Relaxed structures: I41md NbP(001) on Pnma Cr3C(001)

6 cells of NbP(001) on 2 of Cr3C(001), with [010] along [010]; the film is strained by +3.7% and −1.7% in the plane and −0.8% along its normal. The learned potential PET-MAD placed the film on the substrate, for up to three pairs of terminations. DFT then relaxed up to 6 Å on each side of the interface, with the rest of the substrate held and the rest of the film rigid, and the same atoms of each slab alone.

The interface (24 C, 72 Cr, 30 Nb and 30 P atoms), relaxed in r2SCAN+rVV10:
156
Lattice="0 6.5582 0 -10.374 0 0 0 0 40.32" pbc="T T F"
C -6.924 4.922 6.899
C -1.737 4.922 6.899
Cr -6.917 0.276 7.699
Cr -1.73 0.276 7.699
C -8.269 1.641 7.73
C -3.082 1.641 7.73
Cr -6.916 3.005 7.698
Cr -1.729 3.005 7.698
Cr -5.294 4.922 7.761
Cr -0.107 4.922 7.761
Cr -9.445 0.34 8.522
Cr -4.258 0.34 8.522
Cr -9.445 2.942 8.523
Cr -4.258 2.942 8.523
Cr -7.979 4.92 8.459
Cr -2.792 4.92 8.459
C -5.8 1.641 8.838
C -0.613 1.641 8.838
C -9.733 4.917 9.589
C -4.546 4.917 9.589
Cr -7.61 1.641 9.847
Cr -2.423 1.641 9.847
Cr -6.148 3.642 9.878
Cr -0.961 3.642 9.878
Cr -6.149 6.196 9.879
Cr -0.962 6.196 9.879
Cr -10.24 1.639 10.733
Cr -5.053 1.639 10.733
Cr -8.697 3.652 10.742
Cr -3.51 3.652 10.742
Cr -8.699 6.187 10.741
Cr -3.512 6.187 10.741
C -7.11 4.918 11.154
C -1.923 4.918 11.154
C -8.436 1.641 11.722
C -3.249 1.641 11.722
Cr -5.316 4.919 12.127
Cr -0.129 4.919 12.127
Cr -6.877 0.363 12.152
Cr -1.69 0.363 12.152
Cr -6.877 2.916 12.152
Cr -1.69 2.916 12.152
Cr -9.47 0.363 12.959
Cr -4.283 0.363 12.959
Cr -9.47 2.916 12.959
Cr -4.283 2.916 12.959
Cr -7.91 4.919 12.984
Cr -2.723 4.919 12.984
C -5.841 1.64 13.355
C -0.654 1.64 13.355
C -9.72 4.919 13.991
C -4.533 4.919 13.991
Cr -7.651 1.64 14.362
Cr -2.464 1.64 14.362
Cr -6.091 3.642 14.387
Cr -0.904 3.642 14.387
Cr -6.091 6.195 14.387
Cr -0.904 6.195 14.387
Cr -3.47 6.202 15.144
Cr -5.042 1.637 15.208
Cr -10.237 1.659 15.234
Cr -8.735 3.642 15.224
Cr -3.452 3.639 15.161
Cr -8.729 6.192 15.22
C -7.174 4.921 15.573
C -1.904 4.906 15.591
C -3.194 1.617 16.236
C -8.477 1.648 16.283
Cr -6.888 0.365 16.547
Cr -5.346 4.917 16.486
Cr -1.589 0.329 16.626
Cr -6.914 2.916 16.579
Cr -0.134 4.891 16.668
Cr -1.668 2.909 16.777
Cr -4.333 0.303 17.32
Cr -4.309 2.915 17.308
Cr -2.824 4.98 17.344
Cr -9.446 0.315 17.506
Cr -7.923 4.903 17.468
Cr -9.549 2.918 17.594
C -5.862 1.647 17.736
C -0.605 1.527 17.971
C -4.558 4.89 18.334
Cr -2.557 1.306 18.571
C -9.591 5.001 18.622
Cr -7.674 1.573 18.714
Cr -6.152 3.711 18.795
Cr -6.085 6.234 18.758
Cr -1.169 4.64 18.904
Cr -4.867 1.77 19.448
Cr -3.402 3.542 19.382
Cr -0.452 0.072 19.522
Cr -0.816 2.677 19.654
Cr -8.367 3.365 19.676
Cr -8.127 6.021 19.68
Cr -3.821 6.111 19.749
Nb -6.051 4.576 21.206
Nb -6.199 1.229 21.326
Nb -9.466 1.328 21.302
Nb -2.603 1.331 21.307
Nb -9.673 4.612 21.322
Nb -2.502 4.585 21.439
P -4.365 2.924 22.106
P -0.842 2.901 22.244
P -7.801 3.018 22.161
P -7.857 6.154 22.181
P -4.359 6.21 22.177
P -0.865 6.293 22.227
Nb -7.805 1.302 24.094
Nb -4.354 1.302 24.078
Nb -0.866 1.302 24.134
Nb -7.816 4.58 24.1
Nb -4.331 4.57 24.087
Nb -0.875 4.588 24.153
P -6.071 2.937 25.028
P -2.622 2.939 25.042
P -6.069 6.218 25.032
P -2.62 6.22 25.046
P -9.518 2.939 25.058
P -9.518 6.224 25.058
Nb -7.799 2.94 26.922
Nb -4.341 2.94 26.922
Nb -0.883 2.94 26.922
Nb -7.799 6.219 26.922
Nb -4.341 6.219 26.922
Nb -0.883 6.219 26.922
P -9.526 1.301 27.855
P -6.068 1.301 27.855
P -2.61 1.301 27.855
P -9.526 4.58 27.855
P -6.068 4.58 27.855
P -2.61 4.58 27.855
Nb -9.521 2.939 29.756
Nb -6.063 2.939 29.756
Nb -2.605 2.939 29.756
Nb -9.521 6.218 29.756
Nb -6.063 6.218 29.756
Nb -2.605 6.218 29.756
P -7.793 1.299 30.698
P -4.335 1.299 30.698
P -0.877 1.299 30.698
P -7.793 4.578 30.698
P -4.335 4.578 30.698
P -0.877 4.578 30.698
Nb -9.518 1.296 32.62
Nb -6.06 1.296 32.62
Nb -2.602 1.296 32.62
Nb -9.518 4.575 32.62
Nb -6.06 4.575 32.62
Nb -2.602 4.575 32.62
P -7.791 2.936 33.487
P -4.333 2.936 33.487
P -0.875 2.936 33.487
P -7.791 6.215 33.487
P -4.333 6.215 33.487
P -0.875 6.215 33.487

The strained slab of I41md NbP(001) alone (30 Nb and 30 P atoms), relaxed in r2SCAN+rVV10:
60
Lattice="0 6.5582 0 -10.374 0 0 0 0 25.6" pbc="T T F"
Nb -9.539 1.223 6.687
Nb -6.076 1.223 6.674
Nb -2.636 1.223 6.676
Nb -9.54 4.502 6.688
Nb -6.076 4.502 6.673
Nb -2.635 4.502 6.677
P -7.807 2.862 7.458
P -4.357 2.863 7.467
P -0.902 2.862 7.455
P -7.807 6.141 7.458
P -4.356 6.141 7.467
P -0.902 6.142 7.455
Nb -7.811 1.223 9.388
Nb -4.354 1.223 9.393
Nb -0.897 1.223 9.386
Nb -7.811 4.502 9.388
Nb -4.354 4.502 9.393
Nb -0.897 4.502 9.386
P -9.541 2.862 10.332
P -6.084 2.862 10.334
P -2.624 2.862 10.334
P -9.541 6.141 10.332
P -6.084 6.141 10.334
P -2.624 6.141 10.334
Nb -7.812 2.862 12.213
Nb -4.354 2.862 12.213
Nb -0.896 2.862 12.213
Nb -7.812 6.141 12.213
Nb -4.354 6.141 12.213
Nb -0.896 6.141 12.213
P -9.539 1.223 13.146
P -6.081 1.223 13.146
P -2.623 1.223 13.146
P -9.539 4.503 13.146
P -6.081 4.503 13.146
P -2.623 4.503 13.146
Nb -9.534 2.861 15.047
Nb -6.076 2.861 15.047
Nb -2.618 2.861 15.047
Nb -9.534 6.14 15.047
Nb -6.076 6.14 15.047
Nb -2.618 6.14 15.047
P -7.806 1.221 15.99
P -4.348 1.221 15.99
P -0.89 1.221 15.99
P -7.806 4.5 15.99
P -4.348 4.5 15.99
P -0.89 4.5 15.99
Nb -9.531 1.218 17.911
Nb -6.073 1.218 17.911
Nb -2.615 1.218 17.911
Nb -9.531 4.497 17.911
Nb -6.073 4.497 17.911
Nb -2.615 4.497 17.911
P -7.804 2.858 18.778
P -4.346 2.858 18.778
P -0.888 2.858 18.778
P -7.804 6.137 18.778
P -4.346 6.137 18.778
P -0.888 6.137 18.778

The interface (24 C, 72 Cr, 30 Nb and 30 P atoms), relaxed in r2SCAN+rVV10:
156
Lattice="0 6.5582 0 -10.374 0 0 0 0 40.32" pbc="T T F"
Cr -5.44 4.919 7.142
Cr -0.253 4.919 7.142
Cr -6.879 0.288 7.248
Cr -1.692 0.288 7.248
C -8.258 1.64 7.191
C -3.071 1.64 7.191
Cr -6.874 2.986 7.245
Cr -1.687 2.986 7.245
Cr -9.439 0.319 7.919
Cr -4.252 0.319 7.919
Cr -9.437 2.961 7.918
Cr -4.25 2.961 7.918
Cr -7.894 4.918 7.893
Cr -2.707 4.918 7.893
C -5.769 1.641 8.305
C -0.582 1.641 8.305
C -9.695 4.918 8.901
C -4.508 4.918 8.901
Cr -7.613 1.644 9.28
Cr -2.426 1.644 9.28
Cr -6.126 3.663 9.324
Cr -0.939 3.663 9.324
Cr -6.128 6.178 9.324
Cr -0.941 6.178 9.324
Cr -10.218 1.641 10.163
Cr -5.031 1.641 10.163
Cr -8.708 3.673 10.163
Cr -3.521 3.673 10.163
Cr -8.707 6.168 10.159
Cr -3.52 6.168 10.159
C -7.114 4.92 10.598
C -1.927 4.92 10.598
C -8.434 1.641 11.158
C -3.247 1.641 11.158
Cr -6.865 0.384 11.557
Cr -1.678 0.384 11.557
Cr -6.866 2.897 11.559
Cr -1.679 2.897 11.559
Cr -5.335 4.921 11.589
Cr -0.148 4.921 11.589
Cr -9.47 0.363 12.404
Cr -4.283 0.363 12.404
Cr -9.47 2.916 12.404
Cr -4.283 2.916 12.404
Cr -7.91 4.919 12.429
Cr -2.723 4.919 12.429
C -5.841 1.64 12.8
C -0.654 1.64 12.8
C -9.72 4.919 13.436
C -4.533 4.919 13.436
Cr -7.651 1.64 13.807
Cr -2.464 1.64 13.807
Cr -6.091 3.642 13.832
Cr -0.904 3.642 13.832
Cr -6.091 6.195 13.832
Cr -0.904 6.195 13.832
Cr -3.485 3.661 14.634
Cr -3.486 6.176 14.634
Cr -10.236 1.64 14.668
Cr -5.056 1.64 14.664
Cr -8.684 3.664 14.652
Cr -8.684 6.173 14.652
C -7.124 4.918 15.092
C -1.927 4.919 15.069
C -3.24 1.64 15.63
C -8.425 1.64 15.677
Cr -6.864 0.36 16.034
Cr -6.864 2.919 16.035
Cr -5.297 4.918 16.012
Cr -1.7 0.368 16.073
Cr -1.7 2.91 16.073
Cr -0.156 4.918 16.107
Cr -9.462 0.32 16.846
Cr -4.264 0.376 16.827
Cr -4.264 2.902 16.827
Cr -9.461 2.958 16.847
Cr -7.939 4.918 16.986
Cr -2.702 4.919 16.953
C -5.826 1.639 17.232
C -0.654 1.639 17.204
C -4.583 4.918 17.84
C -9.785 4.918 17.999
Cr -7.641 1.638 18.195
Cr -6.112 3.588 18.302
Cr -6.111 6.248 18.302
Cr -2.397 1.638 18.433
Cr -0.939 3.606 18.389
Cr -0.938 6.23 18.39
Cr -10.008 1.639 18.902
Cr -4.967 1.639 19.035
Cr -3.522 3.592 18.976
C -7.323 4.918 18.951
Cr -3.523 6.244 18.976
Cr -8.731 3.575 19.212
Cr -8.731 6.261 19.212
C -2.034 4.918 19.398
Nb -6.964 1.638 20.809
Nb -0.253 4.917 20.925
Nb -6.917 4.917 21.017
Nb -3.495 1.638 21.133
Nb -0.201 1.638 21.104
Nb -3.442 4.917 21.196
P -8.741 3.316 21.768
P -8.741 6.519 21.768
P -5.249 0.016 21.901
P -5.249 3.26 21.901
P -1.81 0.002 22.03
P -1.81 3.274 22.03
Nb -8.731 1.638 23.749
Nb -5.286 1.638 23.842
Nb -8.73 4.917 23.763
Nb -1.81 1.638 23.912
Nb -5.292 4.917 23.864
Nb -1.804 4.917 23.913
P -7.03 0.004 24.754
P -7.03 3.271 24.754
P -3.562 3.281 24.794
P -0.05 3.277 24.775
P -3.562 6.553 24.794
P -0.05 6.557 24.775
Nb -8.734 3.277 26.655
Nb -5.276 3.277 26.655
Nb -1.818 3.277 26.655
Nb -8.734 6.556 26.655
Nb -5.276 6.556 26.655
Nb -1.818 6.556 26.655
P -7.004 1.638 27.587
P -3.546 1.638 27.587
P -0.088 1.638 27.587
P -7.004 4.918 27.587
P -3.546 4.918 27.587
P -0.088 4.918 27.587
Nb -6.998 3.276 29.488
Nb -3.54 3.276 29.488
Nb -0.082 3.276 29.488
Nb -6.998 6.555 29.488
Nb -3.54 6.555 29.488
Nb -0.082 6.555 29.488
P -8.729 1.636 30.431
P -5.271 1.636 30.431
P -1.813 1.636 30.431
P -8.729 4.915 30.431
P -5.271 4.915 30.431
P -1.813 4.915 30.431
Nb -6.995 1.633 32.352
Nb -3.537 1.633 32.352
Nb -0.079 1.633 32.352
Nb -6.995 4.912 32.352
Nb -3.537 4.912 32.352
Nb -0.079 4.912 32.352
P -8.727 3.273 33.219
P -5.269 3.273 33.219
P -1.811 3.273 33.219
P -8.727 6.552 33.219
P -5.269 6.552 33.219
P -1.811 6.552 33.219

The interface (24 C, 72 Cr, 30 Nb and 30 P atoms), relaxed in r2SCAN+rVV10:
156
Lattice="0 6.5582 0 -10.374 0 0 0 0 40.32" pbc="T T F"
Cr -5.427 4.915 7.036
Cr -0.24 4.915 7.036
Cr -7.024 0.307 7.171
Cr -1.837 0.307 7.171
Cr -7.001 3 7.158
Cr -1.814 3 7.158
Cr -7.908 4.921 7.742
Cr -2.721 4.921 7.742
Cr -9.376 2.911 7.849
Cr -4.189 2.911 7.849
Cr -9.389 0.366 7.854
Cr -4.202 0.366 7.854
C -5.809 1.646 8.192
C -0.622 1.646 8.192
C -9.692 4.917 8.773
C -4.505 4.917 8.773
Cr -7.614 1.641 9.217
Cr -2.427 1.641 9.217
Cr -6.108 3.642 9.166
Cr -0.921 3.642 9.166
Cr -6.111 6.196 9.164
Cr -0.924 6.196 9.164
Cr -8.701 3.676 10.044
Cr -3.514 3.676 10.044
Cr -8.702 6.162 10.041
Cr -3.515 6.162 10.041
Cr -10.228 1.639 10.076
Cr -5.041 1.639 10.076
C -7.095 4.919 10.461
C -1.908 4.919 10.461
C -8.435 1.641 11.069
C -3.248 1.641 11.069
Cr -6.86 0.372 11.451
Cr -1.673 0.372 11.451
Cr -6.861 2.909 11.452
Cr -1.674 2.909 11.452
Cr -5.335 4.921 11.464
Cr -0.148 4.921 11.464
Cr -9.47 0.363 12.289
Cr -4.283 0.363 12.289
Cr -9.47 2.916 12.289
Cr -4.283 2.916 12.289
Cr -7.91 4.919 12.314
Cr -2.723 4.919 12.314
C -5.841 1.64 12.685
C -0.654 1.64 12.685
C -9.72 4.919 13.321
C -4.533 4.919 13.321
Cr -7.651 1.64 13.692
Cr -2.464 1.64 13.692
Cr -6.091 3.642 13.717
Cr -0.904 3.642 13.717
Cr -6.091 6.195 13.717
Cr -0.904 6.195 13.717
Cr -5.054 1.64 14.545
Cr -8.689 3.658 14.536
Cr -3.497 3.657 14.509
Cr -8.689 6.178 14.537
Cr -3.497 6.181 14.51
Cr -10.245 1.64 14.585
C -1.937 4.919 14.923
C -7.136 4.918 14.97
C -3.245 1.638 15.539
C -8.408 1.637 15.573
Cr -1.713 0.34 15.925
Cr -6.85 0.355 15.92
Cr -6.851 2.92 15.921
Cr -1.715 2.939 15.922
Cr -5.313 4.917 15.902
Cr -0.183 4.919 16.034
Cr -9.446 0.295 16.743
Cr -4.287 0.356 16.715
Cr -4.287 2.918 16.715
Cr -9.443 2.982 16.743
Cr -2.744 4.917 16.786
C -0.611 1.643 16.853
Cr -7.956 4.917 16.864
C -5.816 1.637 17.134
C -4.587 4.916 17.75
C -9.794 4.913 17.931
Cr -7.669 1.634 18.007
Cr -2.497 1.637 18.133
Cr -6.109 3.588 18.188
Cr -6.109 6.242 18.192
Cr -0.957 3.659 18.317
Cr -0.956 6.165 18.325
Cr -10.245 1.634 18.687
Cr -3.536 3.649 18.901
C -7.314 4.914 18.866
Cr -3.533 6.179 18.901
Cr -4.958 1.636 18.952
Cr -8.704 3.578 19.108
Cr -8.705 6.246 19.112
C -1.98 4.909 19.445
C -8.623 1.633 19.689
C -1.509 1.617 19.666
Nb -6.867 1.626 20.891
Nb -0.085 4.906 20.947
Nb -3.312 1.626 21.029
Nb -6.804 4.906 20.964
Nb -10.287 1.624 21.175
Nb -3.261 4.906 21.208
P -5.082 0.002 21.889
P -5.082 3.25 21.889
P -8.566 3.355 21.918
P -8.565 6.455 21.918
P -1.621 3.261 22.093
P -1.621 6.548 22.095
Nb -8.56 1.626 23.858
Nb -5.128 1.626 23.854
Nb -8.572 4.905 23.865
Nb -5.121 4.905 23.867
Nb -1.653 1.626 23.955
Nb -1.649 4.904 23.965
P -10.274 3.256 24.838
P -6.847 3.261 24.808
P -3.411 3.267 24.83
P -6.847 6.548 24.808
P -3.411 6.543 24.83
P -10.274 6.553 24.838
Nb -8.573 3.265 26.704
Nb -5.115 3.265 26.704
Nb -1.657 3.265 26.704
Nb -8.573 6.544 26.704
Nb -5.115 6.544 26.704
Nb -1.657 6.544 26.704
P -10.3 1.626 27.637
P -6.842 1.626 27.637
P -3.384 1.626 27.637
P -10.3 4.905 27.637
P -6.842 4.905 27.637
P -3.384 4.905 27.637
Nb -10.295 3.264 29.538
Nb -6.837 3.264 29.538
Nb -3.379 3.264 29.538
Nb -10.295 6.543 29.538
Nb -6.837 6.543 29.538
Nb -3.379 6.543 29.538
P -8.567 1.624 30.481
P -5.109 1.624 30.481
P -1.651 1.624 30.481
P -8.567 4.903 30.481
P -5.109 4.903 30.481
P -1.651 4.903 30.481
Nb -10.292 1.621 32.402
Nb -6.834 1.621 32.402
Nb -3.376 1.621 32.402
Nb -10.292 4.9 32.402
Nb -6.834 4.9 32.402
Nb -3.376 4.9 32.402
P -8.565 3.261 33.269
P -5.107 3.261 33.269
P -1.649 3.261 33.269
P -8.565 6.54 33.269
P -5.107 6.54 33.269
P -1.649 6.54 33.269
